Relaxed point defects in GaInN2 (C222)

Each is one defect in a periodic cell, named by the atoms that it adds and removes. Nearby atoms may have rearranged, and its site needn't be the most stable one. Unless it was free, the lattice is the bulk crystal's, which may come from another functional.

One interstitial In atom (Ga78In79N156, charge +3), relaxed in r2SCAN:
313
Lattice="0 0 9.4904 -14.2358 0 0 -7.1179 -30.8288 0" pbc="T T T"
Ga -18.982 -28.613 -0.001
Ga -14.236 -28.612 0.001
Ga -9.493 -28.611 0.001
In -16.609 -26.396 0.001
In -11.865 -26.396 0.002
In -7.119 -26.396 0
Ga -14.239 -24.17 0.003
Ga -9.491 -24.177 0
Ga -16.608 -21.938 -0.001
Ga -11.875 -21.935 0.006
In -9.49 -19.493 0.001
In -14.254 -19.44 0.006
In -16.606 -16.756 0
In -12.001 -16.754 -0.001
In -6.974 -16.755 -0.001
In -9.488 -13.97 0
In -4.723 -14.037 0.004
In -16.607 -11.395 0
In -7.104 -11.391 0.007
Ga -9.49 -8.895 0.001
Ga -4.742 -8.901 0.004
Ga -7.117 -6.668 0.003
Ga -2.374 -6.669 0.001
In -14.237 -4.445 0
In -9.491 -4.445 0
In -4.746 -4.445 0.001
Ga -11.865 -2.226 0.001
Ga -7.12 -2.226 0.001
Ga -2.373 -2.226 0
Ga -9.491 -0.004 0.001
Ga -4.746 -0.004 0.001
Ga -0.001 -0.004 0
N -20.252 -29.648 1.103
N -15.506 -29.648 1.104
N -10.761 -29.647 1.104
N -17.706 -23.111 1.096
N -12.965 -23.104 1.106
N -8.211 -23.107 1.087
N -15.502 -20.755 1.112
N -10.759 -20.75 1.134
N -6.003 -20.744 1.097
N -8.244 -18.117 1.103
N -10.744 -15.362 1.077
N -15.346 -10.082 1.105
N -10.607 -10.083 1.097
N -5.851 -10.084 1.117
N -13.138 -7.727 1.096
N -8.391 -7.728 1.103
N -3.646 -7.726 1.102
N -10.595 -1.183 1.103
N -5.85 -1.183 1.104
N -1.105 -1.182 1.103
N -17.784 -18.096 1.171
N -13.091 -18.087 1.231
N -15.438 -15.394 1.154
N -5.892 -15.402 1.214
N -13.044 -12.743 1.183
N -8.289 -12.735 1.23
N -3.547 -12.736 1.202
N -17.88 -27.559 1.27
N -13.133 -27.557 1.272
N -8.39 -27.556 1.271
N -15.338 -25.198 1.271
N -10.594 -25.193 1.274
N -5.848 -25.196 1.267
N -15.506 -5.637 1.27
N -10.761 -5.639 1.27
N -6.016 -5.637 1.272
N -12.967 -3.275 1.27
N -8.222 -3.275 1.271
N -3.476 -3.273 1.271
In -9.486 -16.725 1.995
In -14.316 -16.735 2.34
In -4.659 -16.735 2.339
Ga -16.61 -28.612 2.373
Ga -11.864 -28.612 2.373
Ga -7.119 -28.612 2.372
Ga -18.981 -26.392 2.371
Ga -14.236 -26.391 2.374
Ga -9.492 -26.39 2.374
Ga -16.607 -24.171 2.371
Ga -11.868 -24.172 2.375
Ga -7.113 -24.172 2.37
In -18.974 -21.961 2.363
In -14.242 -21.96 2.374
In -9.493 -21.994 2.359
In -16.605 -19.434 2.365
In -11.897 -19.44 2.361
In -7.094 -19.434 2.36
In -16.608 -14.067 2.367
In -11.885 -14.063 2.361
In -7.076 -14.054 2.358
In -14.241 -11.393 2.362
In -9.488 -11.357 2.365
In -4.737 -11.393 2.374
In -11.869 -8.872 2.368
In -7.113 -8.871 2.375
In -2.372 -8.877 2.371
Ga -14.237 -6.668 2.372
Ga -9.493 -6.669 2.374
Ga -4.745 -6.668 2.374
Ga -11.864 -4.448 2.373
Ga -7.119 -4.448 2.374
Ga -2.374 -4.448 2.373
Ga -14.238 -2.226 2.372
Ga -9.491 -2.226 2.373
Ga -4.747 -2.226 2.374
In -11.864 -0.006 2.373
In -7.119 -0.005 2.374
In -2.373 -0.006 2.373
N -20.085 -27.556 3.475
N -15.338 -27.559 3.476
N -10.594 -27.556 3.477
N -17.875 -25.199 3.473
N -13.133 -25.196 3.479
N -8.388 -25.19 3.474
N -5.835 -18.128 3.493
N -10.663 -18.02 3.537
N -13.13 -15.362 3.513
N -15.449 -12.724 3.536
N -10.721 -12.71 3.514
N -12.966 -5.638 3.474
N -8.222 -5.639 3.478
N -3.477 -5.636 3.477
N -10.761 -3.274 3.476
N -6.017 -3.274 3.477
N -1.271 -3.274 3.476
N -17.713 -29.648 3.643
N -12.966 -29.648 3.643
N -8.222 -29.647 3.643
N -15.504 -23.111 3.647
N -6.008 -23.11 3.639
N -17.699 -20.764 3.623
N -8.195 -20.772 3.6
N -12.971 -20.735 3.648
N -15.421 -18.083 3.554
N -8.305 -15.458 3.553
N -17.784 -15.406 3.575
N -5.938 -12.749 3.566
N -13.138 -10.078 3.625
N -8.375 -10.084 3.646
N -3.639 -10.081 3.638
N -15.338 -7.725 3.645
N -10.591 -7.732 3.644
N -13.134 -1.183 3.643
N -8.389 -1.183 3.643
N -3.644 -1.183 3.643
N -10.767 -23.102 3.653
N -5.844 -7.726 3.65
Ga -18.983 -28.613 4.745
Ga -14.235 -28.612 4.746
Ga -9.493 -28.612 4.746
In -16.609 -26.399 4.746
In -11.863 -26.396 4.748
In -7.12 -26.397 4.744
Ga -18.976 -24.177 4.743
Ga -14.241 -24.175 4.748
Ga -9.491 -24.171 4.746
Ga -11.888 -21.951 4.747
Ga -7.092 -21.951 4.744
Ga -16.608 -21.949 4.744
In -9.49 -19.617 4.745
In -14.288 -19.462 4.741
In -4.69 -19.464 4.749
In -16.607 -16.755 4.745
In -12.234 -16.754 4.747
In -6.741 -16.755 4.744
In -9.488 -16.739 4.745
In -14.288 -14.014 4.747
In -4.689 -14.013 4.743
In -9.487 -13.847 4.744
In -16.606 -11.379 4.746
In -11.892 -11.37 4.746
In -7.085 -11.369 4.746
Ga -14.24 -8.896 4.743
Ga -9.49 -8.897 4.747
Ga -4.739 -8.895 4.748
Ga -11.864 -6.669 4.744
Ga -7.117 -6.669 4.748
Ga -2.374 -6.667 4.746
In -14.236 -4.445 4.745
In -9.491 -4.444 4.746
In -4.747 -4.444 4.747
Ga -11.864 -2.226 4.746
Ga -7.12 -2.226 4.746
Ga -2.374 -2.226 4.745
Ga -9.491 -0.004 4.746
Ga -4.746 -0.005 4.746
Ga -0.002 -0.004 4.745
N -20.252 -29.648 5.848
N -15.506 -29.647 5.849
N -10.761 -29.648 5.85
N -17.712 -23.112 5.843
N -8.214 -23.101 5.838
N -6.008 -20.736 5.841
N -10.603 -10.085 5.848
N -13.137 -7.726 5.842
N -8.391 -7.731 5.849
N -3.642 -7.725 5.848
N -10.595 -1.183 5.848
N -5.85 -1.183 5.849
N -1.105 -1.182 5.848
N -12.973 -23.109 5.852
N -15.517 -20.764 5.865
N -10.784 -20.772 5.89
N -17.792 -18.083 5.934
N -10.673 -15.459 5.937
N -15.428 -15.407 5.915
N -13.04 -12.75 5.926
N -15.339 -10.08 5.855
N -5.84 -10.077 5.868
N -17.881 -27.559 6.015
N -13.134 -27.556 6.017
N -8.391 -27.556 6.015
N -15.341 -25.198 6.017
N -10.594 -25.19 6.018
N -5.85 -25.197 6.012
N -13.141 -18.128 5.995
N -8.313 -18.021 5.952
N -5.846 -15.362 5.977
N -8.256 -12.711 5.977
N -3.529 -12.724 5.956
N -15.505 -5.636 6.016
N -10.76 -5.639 6.015
N -6.016 -5.638 6.018
N -12.967 -3.275 6.016
N -8.222 -3.275 6.016
N -3.476 -3.274 6.016
Ga -16.61 -28.613 7.119
Ga -11.864 -28.612 7.119
Ga -7.119 -28.612 7.117
Ga -18.982 -26.392 7.117
Ga -14.237 -26.391 7.12
Ga -9.493 -26.39 7.118
Ga -16.608 -24.171 7.119
Ga -11.869 -24.171 7.122
Ga -7.114 -24.172 7.117
In -18.975 -21.962 7.116
In -14.242 -21.959 7.127
In -9.488 -21.993 7.133
In -16.609 -19.434 7.123
In -11.884 -19.434 7.13
In -7.082 -19.441 7.13
In -4.66 -16.735 7.15
In -16.604 -14.067 7.123
In -11.9 -14.054 7.133
In -7.092 -14.063 7.13
In -14.241 -11.393 7.117
In -9.489 -11.358 7.128
In -4.737 -11.392 7.13
In -11.868 -8.871 7.118
In -7.112 -8.871 7.123
In -2.372 -8.877 7.121
Ga -14.236 -6.668 7.118
Ga -9.491 -6.669 7.118
Ga -4.744 -6.668 7.12
Ga -11.863 -4.448 7.118
Ga -7.119 -4.448 7.119
Ga -2.374 -4.448 7.118
Ga -14.238 -2.226 7.117
Ga -9.491 -2.226 7.118
Ga -4.747 -2.226 7.119
In -11.865 -0.006 7.118
In -7.119 -0.005 7.119
In -2.373 -0.005 7.119
In -14.317 -16.735 7.15
In -9.49 -16.727 7.495
N -20.085 -27.557 8.22
N -15.339 -27.558 8.221
N -10.595 -27.556 8.221
N -17.879 -25.198 8.219
N -13.134 -25.195 8.224
N -8.388 -25.194 8.218
N -12.966 -5.637 8.22
N -8.221 -5.639 8.222
N -3.476 -5.636 8.222
N -10.761 -3.274 8.221
N -6.016 -3.274 8.222
N -1.271 -3.274 8.221
N -15.43 -18.096 8.317
N -5.886 -18.087 8.257
N -17.774 -15.394 8.336
N -13.085 -15.401 8.276
N -15.431 -12.736 8.289
N -10.688 -12.735 8.262
N -5.934 -12.743 8.309
N -17.713 -29.649 8.388
N -12.966 -29.648 8.388
N -8.222 -29.647 8.388
N -15.51 -23.11 8.393
N -10.77 -23.106 8.404
N -6.016 -23.105 8.385
N -17.714 -20.755 8.377
N -12.976 -20.744 8.393
N -8.221 -20.749 8.357
N -10.733 -18.117 8.387
N -8.233 -15.363 8.413
N -13.127 -10.085 8.376
N -8.372 -10.083 8.396
N -3.633 -10.082 8.388
N -15.335 -7.726 8.391
N -10.59 -7.729 8.389
N -5.842 -7.726 8.396
N -13.135 -1.183 8.388
N -8.389 -1.183 8.388
N -3.644 -1.182 8.388
Ga -18.978 -24.171 9.488
Ga -7.105 -21.936 9.486
In -4.725 -19.44 9.484
In -14.254 -14.037 9.486
In -11.873 -11.392 9.485
Ga -14.238 -8.902 9.488
Ga -11.865 -6.668 9.489

One interstitial In atom (Ga78In79N156, charge +1), loosely relaxed in r2SCAN:
313
Lattice="0 0 9.4904 -14.2358 0 0 -7.1179 -30.8288 0" pbc="T T T"
Ga -18.982 -28.611 0.001
Ga -14.236 -28.61 0.002
Ga -9.492 -28.61 0.002
In -16.609 -26.391 0.002
In -11.864 -26.391 0.004
In -7.118 -26.391 0.001
Ga -14.238 -24.166 0.003
Ga -9.491 -24.171 0.001
Ga -11.873 -21.933 0.005
In -14.253 -19.435 0.002
In -6.984 -16.752 0.001
In -9.487 -13.975 0
In -16.608 -11.396 0
In -7.104 -11.393 0.004
Ga -14.238 -8.901 0.001
Ga -9.491 -8.897 0.002
Ga -4.741 -8.901 0.003
Ga -11.865 -6.672 0.001
Ga -7.117 -6.672 0.003
Ga -2.374 -6.671 0.001
In -14.237 -4.45 0
In -9.492 -4.449 0.001
In -4.746 -4.448 0.002
Ga -11.865 -2.228 0
Ga -7.12 -2.228 0
Ga -2.374 -2.227 0.001
Ga -9.492 -0.004 0
Ga -4.746 -0.005 0.001
Ga -0.002 -0.005 0
N -20.252 -29.652 1.104
N -15.506 -29.652 1.104
N -10.761 -29.652 1.104
N -17.706 -23.12 1.097
N -12.965 -23.115 1.105
N -8.211 -23.117 1.091
N -15.502 -20.762 1.109
N -10.759 -20.76 1.129
N -6.001 -20.754 1.096
N -8.243 -18.124 1.101
N -10.746 -15.356 1.075
N -15.346 -10.073 1.105
N -10.606 -10.073 1.101
N -5.849 -10.074 1.113
N -13.138 -7.717 1.1
N -8.391 -7.72 1.104
N -3.645 -7.717 1.103
N -10.595 -1.183 1.102
N -5.85 -1.183 1.104
N -1.105 -1.183 1.104
N -17.781 -18.097 1.172
N -13.095 -18.089 1.227
N -15.44 -15.393 1.156
N -5.886 -15.399 1.208
N -13.048 -12.733 1.185
N -8.285 -12.725 1.225
N -3.546 -12.73 1.198
N -17.879 -27.564 1.27
N -13.133 -27.564 1.272
N -8.389 -27.562 1.271
N -15.337 -25.206 1.272
N -10.593 -25.202 1.274
N -5.847 -25.204 1.268
N -15.507 -5.631 1.272
N -10.761 -5.633 1.271
N -6.016 -5.631 1.273
N -12.967 -3.273 1.27
N -8.222 -3.272 1.271
N -3.477 -3.271 1.271
In -9.484 -16.722 1.992
In -14.314 -16.734 2.343
In -4.662 -16.732 2.34
Ga -16.609 -28.61 2.374
Ga -11.863 -28.611 2.374
Ga -7.119 -28.61 2.372
Ga -18.981 -26.391 2.372
Ga -14.235 -26.39 2.374
Ga -9.491 -26.39 2.375
Ga -16.607 -24.167 2.371
Ga -11.868 -24.168 2.374
Ga -7.113 -24.169 2.371
In -18.973 -21.953 2.364
In -14.241 -21.953 2.372
In -9.492 -21.983 2.36
In -16.606 -19.43 2.363
In -11.894 -19.434 2.359
In -7.091 -19.43 2.359
In -16.608 -14.068 2.365
In -11.885 -14.064 2.362
In -7.077 -14.058 2.355
In -14.243 -11.395 2.364
In -9.485 -11.364 2.364
In -4.736 -11.395 2.37
In -11.869 -8.879 2.371
In -7.112 -8.878 2.373
In -2.371 -8.881 2.371
Ga -14.237 -6.671 2.375
Ga -9.493 -6.673 2.375
Ga -4.745 -6.671 2.375
Ga -11.865 -4.45 2.373
Ga -7.12 -4.449 2.374
Ga -2.374 -4.449 2.374
Ga -14.238 -2.229 2.372
Ga -9.492 -2.227 2.372
Ga -4.747 -2.227 2.374
In -11.865 -0.006 2.373
In -7.119 -0.005 2.374
In -2.374 -0.006 2.374
N -20.086 -27.563 3.476
N -15.339 -27.564 3.477
N -10.595 -27.562 3.479
N -17.875 -25.208 3.473
N -13.132 -25.205 3.479
N -8.389 -25.2 3.475
N -5.824 -18.135 3.492
N -10.662 -18.03 3.539
N -8.3 -15.451 3.549
N -13.138 -15.356 3.513
N -15.45 -12.717 3.536
N -10.724 -12.697 3.514
N -12.965 -5.632 3.476
N -8.222 -5.634 3.477
N -3.477 -5.63 3.477
N -10.761 -3.272 3.476
N -6.017 -3.272 3.477
N -1.271 -3.272 3.477
N -17.713 -29.651 3.643
N -12.966 -29.65 3.644
N -8.222 -29.65 3.643
N -15.502 -23.121 3.645
N -6.005 -23.12 3.638
N -17.696 -20.773 3.625
N -8.187 -20.788 3.601
N -12.973 -20.744 3.646
N -15.424 -18.087 3.552
N -17.782 -15.403 3.572
N -5.931 -12.741 3.558
N -13.14 -10.069 3.63
N -8.375 -10.075 3.646
N -3.639 -10.071 3.636
N -15.338 -7.717 3.646
N -10.591 -7.723 3.645
N -5.845 -7.718 3.649
N -13.135 -1.184 3.642
N -8.389 -1.183 3.643
N -3.644 -1.184 3.643
N -10.766 -23.113 3.65
Ga -18.982 -28.611 4.746
Ga -14.235 -28.61 4.747
Ga -9.493 -28.611 4.747
In -16.609 -26.394 4.748
In -11.864 -26.391 4.75
In -7.12 -26.391 4.746
Ga -18.976 -24.174 4.744
Ga -14.24 -24.172 4.748
Ga -9.491 -24.167 4.746
Ga -7.089 -21.951 4.748
Ga -16.608 -21.949 4.744
Ga -11.889 -21.95 4.743
In -9.489 -19.623 4.743
In -14.289 -19.457 4.739
In -16.607 -16.754 4.742
In -12.239 -16.752 4.749
In -6.736 -16.753 4.739
In -9.487 -16.73 4.742
In -14.288 -14.017 4.749
In -4.689 -14.017 4.74
In -9.486 -13.844 4.742
In -16.606 -11.381 4.745
In -11.892 -11.375 4.749
In -7.084 -11.375 4.741
Ga -14.24 -8.896 4.747
Ga -9.49 -8.899 4.747
Ga -4.739 -8.896 4.746
Ga -11.864 -6.673 4.746
Ga -7.118 -6.673 4.748
Ga -2.374 -6.67 4.746
In -14.237 -4.45 4.745
In -9.492 -4.449 4.746
In -4.747 -4.448 4.747
Ga -11.865 -2.228 4.745
Ga -7.12 -2.228 4.746
Ga -2.374 -2.227 4.746
Ga -9.492 -0.004 4.746
Ga -4.747 -0.005 4.746
Ga -0.002 -0.005 4.745
In -4.688 -19.458 4.75
N -20.252 -29.652 5.848
N -15.506 -29.651 5.849
N -10.761 -29.652 5.85
N -17.711 -23.123 5.844
N -8.214 -23.113 5.841
N -6.006 -20.745 5.844
N -10.603 -10.075 5.849
N -13.136 -7.718 5.846
N -8.39 -7.723 5.849
N -3.643 -7.716 5.849
N -10.596 -1.183 5.847
N -5.851 -1.183 5.849
N -1.105 -1.183 5.849
N -12.974 -23.119 5.852
N -15.517 -20.774 5.861
N -10.789 -20.786 5.887
N -17.787 -18.086 5.934
N -8.316 -18.031 5.948
N -10.679 -15.453 5.938
N -15.433 -15.403 5.914
N -13.047 -12.739 5.93
N -15.341 -10.07 5.855
N -5.839 -10.068 5.862
N -17.88 -27.564 6.016
N -13.133 -27.563 6.018
N -8.39 -27.562 6.016
N -15.34 -25.207 6.018
N -10.594 -25.199 6.019
N -5.849 -25.205 6.014
N -13.151 -18.133 5.997
N -5.838 -15.358 5.976
N -8.254 -12.697 5.976
N -3.529 -12.716 5.953
N -15.506 -5.631 6.017
N -10.761 -5.633 6.016
N -6.016 -5.632 6.018
N -12.967 -3.273 6.016
N -8.222 -3.272 6.016
N -3.477 -3.271 6.016
Ga -16.61 -28.61 7.119
Ga -11.864 -28.61 7.119
Ga -7.119 -28.61 7.117
Ga -18.982 -26.391 7.118
Ga -14.236 -26.39 7.121
Ga -9.493 -26.389 7.119
Ga -16.608 -24.168 7.119
Ga -11.869 -24.167 7.122
Ga -7.114 -24.169 7.118
In -18.973 -21.955 7.117
In -14.243 -21.952 7.127
In -9.489 -21.983 7.13
In -16.607 -19.431 7.122
In -11.888 -19.432 7.129
In -7.083 -19.434 7.131
In -14.317 -16.729 7.146
In -4.661 -16.735 7.147
In -16.604 -14.068 7.122
In -11.899 -14.056 7.132
In -7.092 -14.064 7.126
In -14.242 -11.394 7.119
In -9.491 -11.363 7.128
In -4.738 -11.395 7.126
In -11.868 -8.878 7.12
In -7.112 -8.879 7.122
In -2.372 -8.881 7.121
Ga -14.237 -6.671 7.12
Ga -9.491 -6.673 7.119
Ga -4.745 -6.671 7.121
Ga -11.864 -4.45 7.118
Ga -7.12 -4.45 7.119
Ga -2.374 -4.449 7.119
Ga -14.238 -2.228 7.117
Ga -9.492 -2.227 7.118
Ga -4.747 -2.227 7.119
In -11.865 -0.005 7.119
In -7.119 -0.005 7.119
In -2.374 -0.005 7.12
In -9.488 -16.723 7.496
N -20.086 -27.564 8.222
N -15.34 -27.564 8.223
N -10.595 -27.561 8.223
N -17.879 -25.207 8.22
N -13.134 -25.204 8.225
N -8.389 -25.202 8.219
N -12.965 -5.632 8.221
N -8.221 -5.633 8.222
N -3.476 -5.63 8.222
N -10.761 -3.272 8.221
N -6.017 -3.273 8.222
N -1.271 -3.271 8.222
N -15.431 -18.097 8.314
N -5.883 -18.088 8.261
N -17.771 -15.392 8.331
N -13.091 -15.397 8.279
N -15.433 -12.728 8.29
N -10.692 -12.725 8.266
N -5.932 -12.733 8.305
N -17.713 -29.651 8.388
N -12.967 -29.651 8.389
N -8.222 -29.65 8.388
N -15.509 -23.12 8.393
N -10.769 -23.118 8.401
N -6.014 -23.114 8.385
N -17.713 -20.762 8.378
N -12.977 -20.755 8.393
N -8.218 -20.761 8.36
N -10.736 -18.123 8.385
N -8.23 -15.356 8.413
N -13.13 -10.075 8.38
N -8.374 -10.071 8.394
N -3.635 -10.073 8.387
N -15.336 -7.718 8.392
N -10.591 -7.72 8.39
N -5.844 -7.718 8.395
N -13.135 -1.184 8.387
N -8.389 -1.184 8.388
N -3.644 -1.184 8.388
Ga -18.977 -24.167 9.488
Ga -16.608 -21.936 9.489
Ga -7.106 -21.934 9.487
In -9.49 -19.486 9.488
In -4.725 -19.434 9.485
In -16.606 -16.753 9.488
In -11.996 -16.751 9.488
In -14.255 -14.039 9.488
In -4.723 -14.041 9.489
In -11.873 -11.395 9.487

One interstitial In atom (Ga78In79N156, charge +2, atomic moments summing to 0.7 μB), loosely relaxed in r2SCAN:
313
Lattice="0 0 9.4904 -14.2358 0 0 -7.1179 -30.8288 0" pbc="T T T"
Ga -18.982 -28.612 0
Ga -14.237 -28.611 0.002
Ga -9.493 -28.612 0.002
In -16.609 -26.394 0.002
In -11.866 -26.395 0.004
In -7.118 -26.394 0
Ga -14.238 -24.168 0.002
Ga -9.491 -24.173 0.001
Ga -11.872 -21.933 0.002
In -9.489 -19.487 -0.001
In -14.252 -19.436 0.001
In -6.98 -16.752 0
In -9.488 -13.973 0.002
In -4.723 -14.039 -0.001
In -16.607 -11.395 0
In -7.104 -11.392 0.005
Ga -14.238 -8.902 0.002
Ga -9.492 -8.897 0.002
Ga -4.741 -8.901 0.002
Ga -11.865 -6.671 0.001
Ga -7.118 -6.67 0.002
Ga -2.374 -6.67 0.001
In -14.238 -4.448 0
In -9.492 -4.447 0
In -4.747 -4.446 0.002
Ga -11.866 -2.228 0
Ga -7.12 -2.227 0.001
Ga -2.375 -2.227 0.002
Ga -9.492 -0.005 0.001
Ga -4.747 -0.005 0.003
Ga -0.002 -0.005 0
N -20.253 -29.65 1.102
N -15.507 -29.651 1.104
N -10.761 -29.65 1.106
N -17.706 -23.114 1.097
N -12.964 -23.108 1.103
N -8.211 -23.112 1.09
N -15.502 -20.756 1.109
N -10.758 -20.753 1.13
N -6.002 -20.747 1.099
N -8.243 -18.119 1.102
N -10.746 -15.359 1.077
N -15.346 -10.078 1.107
N -10.605 -10.078 1.101
N -5.85 -10.079 1.114
N -13.138 -7.722 1.1
N -8.391 -7.725 1.103
N -3.646 -7.722 1.103
N -10.596 -1.184 1.102
N -5.851 -1.184 1.105
N -1.105 -1.183 1.104
N -17.782 -18.093 1.172
N -13.092 -18.087 1.227
N -15.438 -15.393 1.155
N -5.889 -15.4 1.209
N -13.046 -12.737 1.184
N -8.286 -12.73 1.228
N -3.547 -12.734 1.198
N -17.88 -27.562 1.27
N -13.133 -27.562 1.273
N -8.39 -27.559 1.27
N -15.337 -25.201 1.271
N -10.593 -25.198 1.273
N -5.847 -25.2 1.267
N -15.507 -5.635 1.272
N -10.762 -5.636 1.271
N -6.017 -5.635 1.273
N -12.968 -3.274 1.27
N -8.223 -3.274 1.271
N -3.477 -3.273 1.273
In -9.486 -16.724 1.99
In -14.312 -16.734 2.34
In -4.66 -16.731 2.34
Ga -16.61 -28.611 2.373
Ga -11.864 -28.612 2.375
Ga -7.119 -28.612 2.372
Ga -18.981 -26.391 2.371
Ga -14.236 -26.391 2.374
Ga -9.492 -26.391 2.374
Ga -16.606 -24.169 2.371
Ga -11.869 -24.17 2.372
Ga -7.112 -24.17 2.371
In -18.973 -21.957 2.365
In -14.241 -21.956 2.37
In -9.492 -21.987 2.359
In -16.605 -19.431 2.364
In -11.895 -19.436 2.357
In -7.093 -19.43 2.361
In -16.607 -14.065 2.365
In -11.885 -14.061 2.361
In -7.076 -14.057 2.356
In -14.241 -11.394 2.364
In -9.486 -11.361 2.366
In -4.736 -11.393 2.37
In -11.869 -8.876 2.371
In -7.113 -8.875 2.373
In -2.372 -8.878 2.372
Ga -14.238 -6.67 2.375
Ga -9.493 -6.672 2.374
Ga -4.745 -6.67 2.375
Ga -11.865 -4.45 2.373
Ga -7.12 -4.45 2.374
Ga -2.374 -4.449 2.374
Ga -14.239 -2.228 2.372
Ga -9.493 -2.226 2.373
Ga -4.748 -2.227 2.375
In -11.865 -0.007 2.373
In -7.12 -0.005 2.376
In -2.374 -0.007 2.375
N -20.086 -27.56 3.475
N -15.339 -27.561 3.477
N -10.595 -27.559 3.479
N -17.875 -25.204 3.473
N -13.132 -25.201 3.478
N -8.389 -25.195 3.474
N -5.826 -18.13 3.493
N -10.661 -18.024 3.539
N -13.136 -15.356 3.512
N -15.448 -12.721 3.537
N -10.72 -12.704 3.517
N -12.966 -5.636 3.476
N -8.223 -5.637 3.477
N -3.477 -5.633 3.477
N -10.762 -3.274 3.475
N -6.018 -3.274 3.477
N -1.272 -3.273 3.477
N -17.713 -29.65 3.642
N -12.967 -29.65 3.645
N -8.223 -29.649 3.643
N -15.502 -23.115 3.644
N -10.766 -23.108 3.649
N -6.006 -23.114 3.64
N -17.696 -20.767 3.624
N -8.189 -20.782 3.601
N -12.971 -20.738 3.643
N -15.423 -18.082 3.552
N -8.304 -15.457 3.551
N -17.78 -15.404 3.572
N -5.934 -12.745 3.56
N -13.139 -10.075 3.63
N -8.376 -10.079 3.646
N -3.639 -10.077 3.638
N -15.338 -7.722 3.647
N -10.592 -7.727 3.644
N -5.846 -7.722 3.649
N -13.136 -1.184 3.642
N -8.39 -1.184 3.644
N -3.645 -1.184 3.645
Ga -18.982 -28.612 4.745
Ga -14.236 -28.611 4.747
Ga -9.493 -28.613 4.747
In -16.609 -26.397 4.747
In -11.865 -26.394 4.75
In -7.12 -26.395 4.745
Ga -18.975 -24.176 4.744
Ga -14.24 -24.173 4.747
Ga -9.491 -24.169 4.746
Ga -7.09 -21.951 4.749
Ga -16.607 -21.949 4.744
Ga -11.888 -21.95 4.741
In -9.487 -19.626 4.743
In -14.288 -19.459 4.736
In -16.605 -16.754 4.744
In -12.242 -16.752 4.744
In -6.732 -16.751 4.737
In -9.487 -16.734 4.742
In -4.688 -14.014 4.738
In -9.483 -13.843 4.744
In -16.606 -11.38 4.746
In -11.891 -11.373 4.749
In -7.084 -11.372 4.741
Ga -14.24 -8.897 4.748
Ga -9.492 -8.899 4.747
Ga -4.739 -8.895 4.746
Ga -11.864 -6.672 4.745
Ga -7.119 -6.671 4.747
Ga -2.374 -6.67 4.746
In -14.237 -4.448 4.745
In -9.492 -4.446 4.746
In -4.747 -4.446 4.747
Ga -11.866 -2.228 4.745
Ga -7.12 -2.227 4.747
Ga -2.375 -2.228 4.747
Ga -9.492 -0.005 4.746
Ga -4.747 -0.006 4.748
Ga -0.002 -0.006 4.745
In -4.688 -19.461 4.751
In -14.287 -14.014 4.75
N -20.253 -29.65 5.848
N -15.507 -29.65 5.85
N -17.712 -23.117 5.844
N -12.972 -23.112 5.85
N -8.214 -23.108 5.841
N -6.006 -20.74 5.846
N -10.604 -10.08 5.85
N -13.136 -7.722 5.846
N -8.391 -7.727 5.848
N -3.643 -7.721 5.849
N -10.596 -1.184 5.847
N -1.105 -1.183 5.849
N -10.762 -29.651 5.851
N -15.516 -20.767 5.86
N -10.787 -20.779 5.886
N -17.788 -18.085 5.935
N -8.313 -18.024 5.947
N -10.674 -15.456 5.935
N -15.43 -15.405 5.915
N -13.042 -12.746 5.931
N -15.34 -10.076 5.857
N -5.84 -10.072 5.864
N -5.851 -1.184 5.85
N -17.881 -27.562 6.016
N -13.134 -27.561 6.019
N -8.391 -27.559 6.015
N -15.34 -25.202 6.017
N -10.593 -25.195 6.018
N -5.849 -25.201 6.013
N -13.147 -18.13 5.992
N -5.838 -15.359 5.974
N -8.253 -12.701 5.977
N -3.53 -12.721 5.953
N -15.506 -5.635 6.017
N -10.761 -5.636 6.016
N -6.017 -5.636 6.018
N -12.968 -3.274 6.015
N -8.223 -3.274 6.016
N -3.477 -3.273 6.018
Ga -16.61 -28.611 7.119
Ga -11.865 -28.612 7.12
Ga -7.12 -28.611 7.116
Ga -18.982 -26.392 7.117
Ga -14.237 -26.39 7.12
Ga -9.493 -26.391 7.118
Ga -16.608 -24.169 7.119
Ga -11.869 -24.169 7.12
Ga -7.113 -24.171 7.119
In -18.972 -21.958 7.119
In -14.243 -21.955 7.125
In -9.487 -21.986 7.13
In -16.606 -19.433 7.122
In -11.887 -19.433 7.127
In -7.083 -19.437 7.132
In -14.315 -16.733 7.147
In -4.661 -16.735 7.147
In -16.604 -14.067 7.122
In -11.897 -14.057 7.134
In -7.09 -14.063 7.126
In -14.241 -11.394 7.12
In -9.49 -11.36 7.129
In -4.737 -11.393 7.127
In -11.868 -8.875 7.121
In -7.112 -8.874 7.122
In -2.372 -8.878 7.122
Ga -14.237 -6.67 7.12
Ga -9.492 -6.672 7.118
Ga -4.745 -6.669 7.12
Ga -11.865 -4.45 7.118
Ga -7.12 -4.449 7.119
Ga -2.374 -4.449 7.119
Ga -14.239 -2.228 7.117
Ga -9.493 -2.226 7.118
Ga -4.748 -2.227 7.12
In -11.865 -0.006 7.118
In -7.12 -0.005 7.121
In -2.374 -0.007 7.121
In -9.486 -16.723 7.5
N -20.086 -27.561 8.22
N -15.34 -27.561 8.222
N -10.595 -27.559 8.223
N -17.879 -25.202 8.219
N -13.134 -25.2 8.224
N -8.389 -25.198 8.218
N -12.966 -5.635 8.221
N -8.222 -5.637 8.222
N -3.477 -5.633 8.222
N -10.762 -3.274 8.22
N -6.018 -3.274 8.222
N -1.272 -3.273 8.222
N -15.43 -18.095 8.314
N -5.884 -18.086 8.26
N -17.773 -15.394 8.331
N -13.088 -15.4 8.277
N -15.432 -12.734 8.29
N -10.689 -12.73 8.266
N -5.933 -12.737 8.305
N -17.713 -29.651 8.388
N -12.967 -29.65 8.391
N -8.223 -29.649 8.388
N -15.508 -23.114 8.393
N -10.768 -23.112 8.399
N -6.016 -23.108 8.387
N -17.713 -20.755 8.378
N -8.22 -20.754 8.36
N -12.976 -20.749 8.39
N -10.734 -18.119 8.383
N -8.23 -15.356 8.414
N -13.129 -10.08 8.38
N -8.373 -10.076 8.395
N -3.634 -10.078 8.387
N -15.335 -7.722 8.393
N -10.591 -7.724 8.39
N -5.843 -7.722 8.395
N -13.136 -1.184 8.387
N -8.39 -1.185 8.389
N -3.645 -1.184 8.39
Ga -18.977 -24.168 9.488
Ga -16.608 -21.936 9.489
Ga -7.105 -21.933 9.489
In -4.725 -19.435 9.486
In -16.605 -16.753 9.488
In -11.996 -16.753 9.488
In -14.253 -14.038 9.488
In -11.872 -11.393 9.487
